Relaxed crystal structures

KSbClF3 (Pbca), relaxed in r2SCAN:
{"group": "Pbca", "cell": {"a": 7.998, "b": 8.076, "c": 14.713}, "sites": [["K", "8c", 0.1814, 0.1963, 0.059], ["Sb", "8c", 0.1286, 0.0036, 0.3246], ["Cl", "8c", 0.0165, 0.1304, 0.8554], ["F", "8c", 0.1097, 0.7332, 0.8535], ["F", "8c", 0.1131, 0.4972, 0.1505], ["F", "8c", 0.1629, 0.0342, 0.4553]]}

CsSbClF3 (Pbca), relaxed in r2SCAN:
{"group": "Pbca", "cell": {"a": 8.237, "b": 8.802, "c": 15.581}, "sites": [["Cs", "8c", 0.1788, 0.2003, 0.0581], ["Sb", "8c", 0.1426, -0.0038, 0.3175], ["Cl", "8c", 0.0144, 0.1187, 0.8407], ["F", "8c", 0.1264, 0.7181, 0.8467], ["F", "8c", 0.0894, 0.5032, 0.153], ["F", "8c", 0.1753, 0.0335, 0.4408]]}

RbBiClF3 (Pbca), relaxed in r2SCAN:
{"group": "Pbca", "cell": {"a": 7.812, "b": 7.957, "c": 15.58}, "sites": [["Rb", "8c", 0.1683, 0.2104, 0.0564], ["Bi", "8c", 0.1424, 0.0123, 0.3111], ["Cl", "8c", 0.0195, 0.1324, 0.8546], ["F", "8c", 0.1156, 0.7544, 0.8287], ["F", "8c", 0.1307, 0.4956, 0.1692], ["F", "8c", 0.1519, 0.0136, 0.4451]]}

KSbClF3 (Pbca), relaxed in PBE0:
{"group": "Pbca", "cell": {"a": 8.038, "b": 8.247, "c": 14.991}, "sites": [["K", "8c", 0.184, 0.197, 0.0582], ["Sb", "8c", 0.1297, 0.0021, 0.3267], ["Cl", "8c", 0.02, 0.1274, 0.8503], ["F", "8c", 0.1068, 0.727, 0.8572], ["F", "8c", 0.1096, 0.5037, 0.1478], ["F", "8c", 0.1672, 0.0379, 0.4539]]}

KBiClF3 (Pbca), relaxed in r2SCAN:
{"group": "Pbca", "cell": {"a": 7.767, "b": 7.867, "c": 14.955}, "sites": [["K", "8c", 0.1729, 0.2064, 0.0589], ["Bi", "8c", 0.1432, 0.0156, 0.3161], ["Cl", "8c", 0.0162, 0.1347, 0.8588], ["F", "8c", 0.1132, 0.7544, 0.8366], ["F", "8c", 0.1313, 0.4951, 0.1644], ["F", "8c", 0.1617, 0.0207, 0.455]]}

RbSbClF3 (Pbca), relaxed in r2SCAN:
{"group": "Pbca", "cell": {"a": 8.113, "b": 8.376, "c": 15.057}, "sites": [["Rb", "8c", 0.1808, 0.198, 0.0586], ["Sb", "8c", 0.1339, -0.001, 0.3211], ["Cl", "8c", 0.0169, 0.1252, 0.849], ["F", "8c", 0.1168, 0.7279, 0.8498], ["F", "8c", 0.1034, 0.4987, 0.152], ["F", "8c", 0.1651, 0.033, 0.4488]]}

NaSbClF3 (Pbca), relaxed in r2SCAN:
{"group": "Pbca", "cell": {"a": 7.665, "b": 7.975, "c": 14.112}, "sites": [["Na", "8c", 0.1612, 0.1747, 0.0509], ["Sb", "8c", 0.1142, 0.0421, 0.3325], ["Cl", "8c", 0.0314, 0.0951, 0.8644], ["F", "8c", 0.0714, 0.6947, 0.8658], ["F", "8c", 0.1392, 0.5599, 0.1475], ["F", "8c", 0.1574, 0.0775, 0.468]]}

KAsClF3 (Pbca), relaxed in r2SCAN:
{"group": "Pbca", "cell": {"a": 8.038, "b": 8.26, "c": 13.929}, "sites": [["K", "8c", 0.1831, 0.1924, 0.0583], ["As", "8c", 0.1178, -0.0087, 0.3271], ["Cl", "8c", -0.0001, 0.1197, 0.8561], ["F", "8c", 0.1166, 0.7161, 0.8563], ["F", "8c", 0.0985, 0.498, 0.151], ["F", "8c", 0.1576, 0.0374, 0.4505]]}
